Relaxed structures: amorphous Ge50S35Te15

A learned potential made each cell by melting and quenching, and DFT then relaxed it at 0 K.

A cell of the glass, with its volume free (Ge50S35Te15), relaxed in r2SCAN+rVV10:
100
Lattice="13.6816 0 0 0 13.6816 0 0 0 13.6816" pbc="T T T"
Ge 2.943 2.033 0.08
Ge 9.592 2.302 0.128
S 0.454 5.498 0.086
Ge 9.691 6.591 0.179
S 10.749 4.389 0.272
Te 4.036 5.543 0.686
S 9.319 9.785 0.747
Ge 8.665 11.914 0.831
Ge 11.9 12.154 1.015
Ge 1.804 4.038 1.239
Ge 0.039 0.098 1.356
Ge 0.076 7.708 1.372
S 6.561 12.549 1.4
Te 5.926 8.975 1.56
S 11.315 7.202 1.728
Ge 6.494 2.253 1.847
Ge 3.411 8.002 1.795
S 2.859 11.064 1.823
Ge 7.382 6.746 1.923
S 10.102 13.126 2.008
S 3.435 1.085 2.183
S 8.746 2.583 2.339
S 13.071 1.948 2.437
Ge 5.847 4.705 2.434
Ge 2.064 13.015 2.562
Te 12.662 10.367 2.747
Ge 10.218 9.03 2.826
Ge 9.529 4.698 3.52
Ge 1.604 4.77 3.6
S 0.731 6.849 3.6
Ge 6.6 12.458 3.649
Ge 4.039 5.032 4.228
Ge 6.893 7.371 4.271
S 8.386 11.271 4.265
S 6.726 0.938 4.365
Te 4.162 7.634 4.449
S 4.743 11.57 4.512
Ge 13.452 1.308 4.577
S 11.562 0.03 4.867
S 10.591 3.139 4.895
Ge 1.592 13.355 4.958
Ge 0.43 3.551 5.431
S 11.305 6.518 5.439
Ge 7.592 9.446 5.416
Te 7.79 5.345 5.648
Ge 11.679 11.423 5.615
Ge 13.234 7.977 5.867
Ge 11.927 4.44 6.096
Te 0.689 11.332 6.294
Ge 5.666 1.135 6.404
Ge 5.733 10.774 6.38
Ge 3.182 0.793 6.571
S 9.442 9.284 6.582
Te 4.159 4.73 6.87
Ge 10.8 0.699 7.08
Ge 2.161 3.02 7.103
S 0.836 6.517 7.265
Ge 9.997 7.19 7.456
S 4.044 9.871 7.506
Ge 6.448 3.285 7.639
S 13.102 1.064 7.799
Te 6.726 12.805 7.79
S 10.908 12.132 7.905
S 11.96 8.662 8.024
Ge 5.538 8.12 8.189
S 11.451 4.27 8.259
S 2.88 13.373 8.553
Ge 13.101 12.478 8.704
Ge 13.46 7.347 9.031
Te 8.811 1.906 9.497
S 7.284 5.596 9.466
Ge 4.711 11.772 9.496
Ge 12.547 2.611 9.561
S 4.981 2.676 9.611
Te 1.522 3.497 9.583
Te 7.223 9.752 9.586
S 4.039 7.119 9.778
Te 1.103 9.249 10.201
Ge 3.082 1.188 10.469
Ge 8.969 4.375 10.673
Ge 8.345 7.48 10.663
Ge 6.633 1.727 10.874
Ge 5.424 5.633 11.047
Te 11.878 6.53 11.012
S 11.207 10.078 11.154
S 11.993 0.025 11.31
Ge 0.641 13.302 11.365
Ge 2.864 7.862 11.759
Te 5.466 13.331 11.791
S 3.961 9.947 12.056
S 6.631 7.336 12.331
Ge 12.913 8.963 12.256
Ge 11.065 11.94 12.347
Ge 12.6 4.237 12.446
S 8.876 12.527 12.366
Ge 6.336 9.713 12.522
Te 7.191 3.476 12.805
S 0.712 11.444 12.766
S 0.756 1.24 13.226
Ge 2.989 11.809 13.291

A cell of the glass, with its volume free (Ge50S35Te15), relaxed in r2SCAN+rVV10:
100
Lattice="13.6814 0 0 0 13.6814 0 0 0 13.6814" pbc="T T T"
Ge 13.456 6.083 0.254
S 0.531 3.291 0.73
Ge 8.916 8.487 0.725
Ge 3.459 0.218 0.766
Ge 3.902 6.269 0.824
Ge 2.151 11.79 0.808
Ge 12.667 1.478 1.037
Te 6.583 3.18 1.188
Ge 3.974 3.84 1.318
Ge 9.839 3.367 1.837
Ge 5.426 9.895 1.822
Te 7.819 10.934 1.813
Ge 5.759 7.446 2.025
S 9.25 0.995 2.093
S 11.935 6.142 2.146
S 7.863 6.826 2.093
S 2.107 6.932 2.089
Ge 10.944 8.16 2.326
Ge 12.598 10.012 2.262
S 11.137 11.728 2.291
Ge 6.71 0.623 2.516
Ge 1.098 11.045 2.905
S 3.958 0.626 2.958
S 11.913 2.707 3.02
Ge 3.716 2.833 3.6
Te 0.508 13.405 3.705
S 4.801 10.905 3.77
Ge 10.561 1.096 3.965
S 5.222 6.857 4.144
Ge 3.123 7.505 4.057
S 1.481 3.146 4.153
Ge 2.833 9.937 4.301
Ge 11.715 12.591 4.317
Ge 7.899 9.811 4.416
Ge 0.265 5.802 4.492
S 10.073 8.26 4.496
Te 8.975 4.755 4.883
Ge 5.737 3.766 4.967
S 13.639 8.289 4.97
S 8.746 11.844 5.172
Te 6.764 1.182 5.257
Ge 9.16 2.271 5.638
S 2.374 6.358 5.835
Ge 11.709 8.94 5.973
Ge 1.344 2.074 6.098
S 12.31 5.092 6.252
S 3.014 0.681 6.432
S 12.857 1.445 6.458
S 2.733 10.096 6.539
Ge 12.151 11.385 6.627
S 4.579 4.006 6.968
Te 6.966 7.67 7.09
Ge 1.288 8.209 7.064
Ge 9.685 11.515 7.202
Ge 8.421 5.515 7.328
Ge 11.795 6.92 7.555
Ge 4.801 1.811 7.668
Te 5.86 11.099 7.767
Ge 12.5 3.317 7.888
S 1.262 3.43 7.906
Ge 1.373 11.937 7.873
Ge 9.857 2.258 8.025
Ge 8.132 9.788 8.209
Ge 9.225 13.54 8.64
S 10.069 6.184 8.736
Te 7.762 3.569 8.955
Ge 1.529 1.239 9.174
S 13.29 6.831 9.249
Te 13.316 10.345 9.224
Ge 3.422 4.525 9.609
Te 6.668 13.255 9.56
S 3.594 2.102 9.905
Te 3.474 8.006 9.889
S 2.959 11.819 9.855
Ge 12.835 4.781 10.138
Ge 4.869 10.425 10.331
S 8.338 9.514 10.412
S 10.315 13.009 10.517
Ge 7.48 7.281 10.591
S 0.057 1.654 11.035
Ge 11.06 8.66 11.109
Ge 1.65 10.191 11.051
S 1.31 4.934 11.205
S 5.013 4.737 11.382
S 7.659 1.347 11.538
Ge 8.378 12.572 11.729
Ge 4.413 6.788 12.066
Ge 1.284 2.957 12.307
Ge 11.691 4.984 12.386
Te 9.602 6.532 12.377
S 13.237 8.187 12.436
S 6.298 7.913 12.54
S 10.577 10.314 12.745
Te 0.281 12.204 12.726
Ge 5.865 1.553 12.825
Te 10.68 2.663 12.989
Ge 3.515 2.36 13.102
Te 3.686 9.945 13.48
Ge 12.65 10.066 13.515
S 5.444 13.157 13.552

A cell of the glass, with its volume free (Ge50S35Te15), relaxed in r2SCAN+rVV10:
100
Lattice="13.6896 0 0 0 13.6896 0 0 0 13.6896" pbc="T T T"
Ge 1.616 1.6 0.166
S 3.558 2.793 0.188
Te 5.71 12.666 0.2
Ge 7.138 2.858 0.329
Ge 12.862 4.348 0.275
S 5.073 8.295 0.334
Ge 10.637 12.361 0.317
Te 6.007 5.189 0.58
S 1.619 8.201 0.853
Ge 12.925 8.456 1.033
Ge 6.661 9.781 1.242
S 12.33 6.129 1.61
S 12.194 0.843 1.69
Ge 13.664 2.55 1.792
Ge 9.897 5.839 1.841
Te 2.252 13.395 1.917
S 1.937 5.133 2.024
Ge 13.301 12.534 2.151
S 10.228 3.514 2.369
S 7.472 7.85 2.387
Ge 3.805 3.719 2.501
Ge 2.738 7.253 2.712
Ge 7.423 2.332 2.798
Te 8.978 12.176 2.809
S 5.403 1.172 3.13
Ge 1.9 2.067 3.292
Te 4.308 9.815 3.982
Ge 5.419 7.218 4.102
S 10.205 6.65 4.202
Ge 8.698 8.378 4.166
S 12.057 9.636 4.232
Ge 8.565 0.692 4.291
Te 6.837 4.315 4.406
Ge 10.011 10.471 4.54
Ge 10.662 3.395 4.567
S 1.2 7.424 4.624
S 13.3 12.937 4.573
S 12.826 3.895 4.947
Ge 0.326 10.692 4.957
Ge 1.358 0.612 5.223
S 10.497 1.28 5.278
Ge 5.204 1.08 5.36
Ge 2.419 5.446 5.413
Ge 6.625 10.361 5.407
Ge 9.081 5.044 5.494
S 7.214 7.99 5.798
Ge 2.738 8.698 5.864
Te 3.472 12.912 6.02
S 7.206 0.305 6.067
S 4.521 2.97 6.395
S 4.051 6.876 6.394
Te 9.879 11.497 6.936
Ge 12.936 3.667 7.2
S 13.628 10.911 7.299
Te 0.632 1.381 7.616
Ge 11.719 9.458 7.612
Ge 1.247 5.172 7.691
S 11.052 6.022 7.688
Ge 2.234 10.338 7.834
Te 5.637 10.616 7.814
Ge 8.74 5.695 7.943
Ge 3.257 2.206 8.222
S 8.886 3.216 8.288
Ge 11.092 2.745 8.684
S 0.27 6.951 8.834
Ge 8.072 10.868 9.05
S 2.644 4.251 9.15
S 8.561 8.568 9.175
Te 11.053 0.325 9.58
Ge 6.243 8.006 9.688
Ge 1.585 8.682 9.671
Te 6.834 0.481 9.894
Ge 11.667 6.394 9.853
S 11.534 10.169 10.01
Ge 7.801 2.844 10.342
S 6.039 4.191 10.301
Ge 0.803 12.514 10.285
S 11.962 4.002 10.408
Te 3.57 12.409 10.385
Ge 4.318 1.346 10.545
S 3.131 7.784 11.083
Ge 10.133 8.434 11.149
Ge 13.44 9.526 11.151
S 6.17 9.796 11.167
Te 0.848 1.316 11.332
Ge 6.602 6.029 11.693
S 8.889 5.711 11.971
Ge 7.806 12.274 12.064
Ge 11.899 0.556 12.151
Ge 4.227 9.467 12.281
S 0.407 11.29 12.315
Ge 11.344 3.011 12.449
Ge 8.959 3.497 12.419
S 12.647 7.916 12.438
S 0.688 4.918 12.462
Ge 5.338 1.468 12.923
Ge 3.23 11.693 12.965
S 9.128 0.214 13.177
Ge 2.487 6.019 13.485
Te 9.272 9.942 13.522

A cell of the glass, with its volume free (Ge50S35Te15), relaxed in r2SCAN+rVV10:
100
Lattice="13.6392 0 0 0 13.6392 0 0 0 13.6392" pbc="T T T"
S 0.014 8.507 0.064
S 5.294 10.61 0.096
Te 10.77 1.497 0.404
S 2.8 13.196 0.485
Ge 1.699 9.84 0.707
S 7.751 5.989 0.782
Ge 5.112 8.476 0.778
S 13.327 5.134 1.021
Te 10.312 10.627 1.082
Ge 1.369 3.632 1.298
Ge 7.718 1.521 1.358
Te 4.925 2.148 1.486
S 3.065 8.288 1.713
Ge 12.388 9.159 2.027
Ge 7.185 7.802 2.15
Ge 4.696 13.063 2.068
Ge 11.681 3.147 2.511
Te 0.48 11.246 2.532
Ge 10.481 13.159 2.501
Te 2.909 5.002 2.845
S 8.011 13.203 2.783
Te 0.395 1.724 2.865
Ge 0.555 6.51 2.866
Ge 8.902 9.469 3.249
Ge 3.375 10.735 3.28
Te 10.442 7.267 3.695
Ge 8.785 3.537 3.894
S 5.827 10.539 3.913
S 10.378 1.755 4.197
S 3.465 13.112 4.203
Te 6.354 6.396 4.288
S 13.118 4.99 4.468
S 6.791 2.324 4.599
Ge 1.336 3.425 4.841
S 2.798 9.214 4.96
Ge 7.787 0.22 5.109
Ge 5.469 12.492 5.188
S 11.631 12.66 5.201
S 12.886 9.302 5.525
Ge 8.776 6.581 5.579
Ge 5.729 9.116 5.82
Ge 5.244 3.706 6.01
S 9.52 4.402 5.992
Te 8.359 10.019 6.213
S 2.258 5.999 6.301
Ge 11.111 1.014 6.387
S 13.292 2.157 6.411
Ge 0 5.778 6.566
Ge 12.611 11.214 6.559
Ge 2.458 10.22 6.904
S 1.073 12.035 6.899
Te 3.935 1.503 7.057
Ge 12.728 7.929 7.354
Te 4.772 11.35 7.533
Ge 8.971 7.967 7.68
Ge 8.777 2.968 7.806
Ge 12.878 3.876 8.041
S 6.626 3.984 7.966
Ge 1.437 1.41 8.238
Ge 3.175 5.063 8.177
Ge 1.354 8.572 8.428
Ge 9.18 12.442 8.37
S 11.333 10.93 8.479
S 1.382 3.716 9.011
Te 6.688 7.37 9.036
Ge 10.946 8.652 9.22
Ge 5.044 2.797 9.36
S 2.929 7.201 9.436
Te 10.075 4.752 9.575
S 6.522 0.847 9.687
Ge 0.268 12.367 9.781
S 7.832 11.145 9.867
S 10.175 0.125 10.151
S 1.002 9.948 10.239
S 2.359 13.413 10.356
Ge 3.825 11.618 10.523
Ge 7.908 5.666 10.669
S 13.455 6.486 10.802
Ge 6.168 9.382 10.929
Ge 9.602 10.225 11.035
Ge 8.489 1.532 11.084
Ge 12.652 8.764 11.312
Ge 5.391 13.45 11.41
S 6.552 4.15 11.595
S 0.055 2.34 11.673
Ge 2.048 6.863 11.745
S 3.066 4.662 11.78
Ge 11.981 5.145 12.179
Ge 10.331 12.395 12.227
S 5.061 7.399 12.388
Te 13.016 11.995 12.352
S 8.011 9.148 12.51
Ge 8.667 6.969 12.604
Ge 1.97 2.898 12.656
Ge 3.829 1.235 12.849
S 10.852 7.147 12.919
Ge 3.229 11.204 12.929
Te 7.537 13.288 12.982
Ge 5.325 5.198 13.335
Ge 13.38 0.794 13.502

A cell of the glass, with its volume free (Ge50S35Te15), relaxed in r2SCAN+rVV10:
100
Lattice="13.7022 0 0 0 13.7022 0 0 0 13.7022" pbc="T T T"
Te 5.98 13.589 0.147
Ge 12.92 4.239 0.178
Ge 9.238 5.767 0.284
Te 10.425 12.987 0.391
Ge 2.783 10.315 0.539
Ge 10.804 7.619 0.748
Ge 7.302 2.357 1.042
S 13.361 10.239 1.018
S 9.458 9.363 1.054
S 0.293 0.422 1.243
Ge 3.403 2.534 1.303
S 5.352 3.821 1.282
Ge 9.063 3.951 1.909
Ge 4.145 0.259 2.012
Ge 11.868 0.786 1.989
Ge 11.473 3.252 2.139
Ge 2.81 6.527 2.128
Ge 10.819 10.905 2.125
S 12.162 7.02 2.486
Ge 3.026 11.785 2.622
Te 1.756 4.135 2.686
Ge 13.463 8.837 2.736
S 4.854 6.835 2.945
S 1.821 8.173 3.323
Ge 5.229 4.581 3.662
S 4.864 10.949 3.721
Ge 7.404 9.19 3.8
Te 8.709 11.699 3.854
S 11.783 13.459 3.958
Te 5.402 1.163 4.125
Te 8.077 5.034 4.075
S 1.325 1.101 4.287
Te 11.97 3.577 4.729
S 9.585 8.411 4.718
Ge 1.928 12.605 4.696
Ge 12.71 10.022 4.759
Ge 5.975 12.432 5.288
Ge 12.922 1.053 5.526
Ge 3.04 2.434 5.472
Ge 10.362 10.384 5.456
Ge 11.097 6.805 5.648
Ge 4.142 9.123 5.622
S 8.659 1.465 5.791
S 0.361 11.443 5.838
Ge 9.383 3.634 6.142
S 6.482 9.467 6.084
S 12.889 8.242 6.178
Te 1.472 4.994 6.375
Ge 3.732 12.692 6.425
S 5.367 3.914 6.907
S 3.256 10.671 7.391
Ge 6.738 7.504 7.53
Ge 3.751 5.226 7.709
S 4.386 7.41 7.708
Ge 8.915 0.554 7.801
Te 2.776 1.003 7.818
S 7.46 12.533 7.849
Ge 10.43 10.068 7.977
Te 11.28 13.074 8.034
Te 10.033 7.269 8.208
Ge 5.395 1.997 8.344
Te 11.955 3.064 8.467
Ge 0.085 5.005 8.6
Ge 9.136 4.168 9.114
Ge 8.521 11.065 9.205
Ge 12.534 7.122 9.273
S 8.455 1.907 9.506
Ge 12.333 9.632 9.541
Ge 4.154 10.304 9.57
S 0.255 11.164 9.763
Te 6.864 9.158 9.903
S 7.009 5.511 10.031
S 1.738 7.702 10.038
Ge 3.353 4.786 10.08
S 4.738 12.442 10.24
S 1.211 4.088 10.284
S 4.639 2.943 10.375
Ge 10.903 13.035 10.673
Ge 11.672 1.724 10.826
Ge 1.932 9.896 10.855
Ge 3.803 7.142 11.041
Ge 8.405 7.13 11.099
S 8.832 12.258 11.084
S 12.098 6.227 11.301
S 0.014 0.886 11.433
S 11.255 9.74 11.546
Ge 9.452 4.436 11.85
Ge 5.908 4.654 11.996
Ge 12.792 12.18 12.136
S 7.612 3.012 12.448
Ge 4.421 12.069 12.405
Ge 12.366 8.037 12.607
S 11.117 2.964 12.662
S 2.662 2.364 12.913
S 2.252 12.214 12.972
Ge 0.935 8.961 13.057
S 4.777 9.948 13.088
Te 2.15 6.501 13.279
Ge 0.471 2.048 13.414
Te 7.018 7.01 13.511

A cell of the glass, with its volume free (Ge50S35Te15), relaxed in r2SCAN+rVV10:
100
Lattice="13.635 0 0 0 13.635 0 0 0 13.635" pbc="T T T"
Te 8.757 13.106 0.202
Ge 5.952 1.462 0.344
Te 4.018 3.513 0.612
Te 7.14 6.092 0.727
Ge 7.075 8.702 0.663
S 13.588 5.812 0.751
Ge 4.706 9.419 0.808
Te 3.092 7.371 1.17
Ge 10.207 10.986 1.159
S 11.703 1.571 1.257
Ge 13.343 13.28 1.483
Ge 4.183 0.025 1.585
Te 1.272 10.578 1.595
S 11.412 8.107 1.835
Ge 4.908 5.638 2.05
Ge 3.788 11.222 2.211
Te 7.525 2.286 2.366
S 0.959 2.66 2.542
Ge 8.403 9.824 2.462
S 10.311 4.401 2.645
S 11.619 11.991 2.593
Ge 3.097 2.05 2.656
S 7.067 11.702 2.678
Ge 10.317 0.526 2.84
Ge 13.215 6.924 2.781
Ge 8.276 4.968 3.593
Ge 1.851 7.9 3.674
Ge 12.02 5.034 3.95
Ge 8.371 7.746 4.025
S 6.081 8.205 3.952
S 3.674 10.614 4.335
Ge 13.519 3.093 4.526
S 2.24 5.739 4.528
S 4.162 2.876 4.551
Ge 4.497 5.32 4.602
S 11.887 1.454 4.731
Ge 6.368 1.953 4.661
S 0.303 11.962 4.84
S 12.214 8.949 4.948
Ge 6.923 11.796 4.95
S 5.507 13.599 5.184
Ge 2.41 13.044 5.383
Ge 5.476 9.745 5.636
Te 9.285 12.711 5.558
Te 8.112 3.372 5.981
S 8.738 8.599 6.156
Ge 0.025 10.188 6.262
Ge 12.616 13.477 6.257
Te 11.032 5.416 6.38
Ge 10.857 7.992 6.442
Ge 1.522 3.048 6.522
Ge 6.318 5.689 6.8
S 1.044 0.798 6.978
Ge 2.408 9.44 7.096
S 3.214 11.769 7.259
S 4.407 7.31 7.598
Ge 11.998 10.969 7.936
S 4.963 4.037 7.965
Ge 9.673 11.886 7.991
S 13.598 3.628 8.255
Ge 0.669 5.875 8.259
S 11.571 8.656 8.493
S 7.395 1.258 8.561
Ge 3.289 5.516 8.705
Te 7.789 10.214 8.837
S 11.107 1.606 9.008
Ge 2.983 13.095 9.199
Ge 9.345 0.276 9.337
Te 7.73 6.146 9.27
S 1.83 9.122 9.324
Ge 10.001 3.616 9.48
Ge 5.682 8.009 9.505
S 13.05 11.963 9.658
Ge 0.851 1.979 9.886
S 5.118 12.321 9.99
Ge 1.496 11.187 10.059
Ge 5.801 1.074 10.233
Ge 5.986 4.225 10.206
Ge 9.663 8.567 10.203
S 2.763 3.263 10.341
S 0.193 6.124 10.566
Ge 11.944 4.753 10.915
S 10.227 10.876 11.024
Te 4.236 6.301 11.143
Ge 8.034 0.569 11.412
Ge 7.803 11.077 11.491
Ge 1.822 4.644 11.95
Te 8.969 2.98 12.051
S 7.534 8.815 12.092
Te 13.251 2.863 12.258
S 10.648 6.109 12.29
S 12.932 8.928 12.278
S 3.966 10.031 12.34
Ge 5.164 12.103 12.307
Ge 10.994 0.987 12.716
Ge 1.692 11.22 12.685
Ge 11.602 10.656 12.814
Te 2.751 0.063 12.938
S 12.929 12.5 12.852
Ge 12.106 7.213 13.554
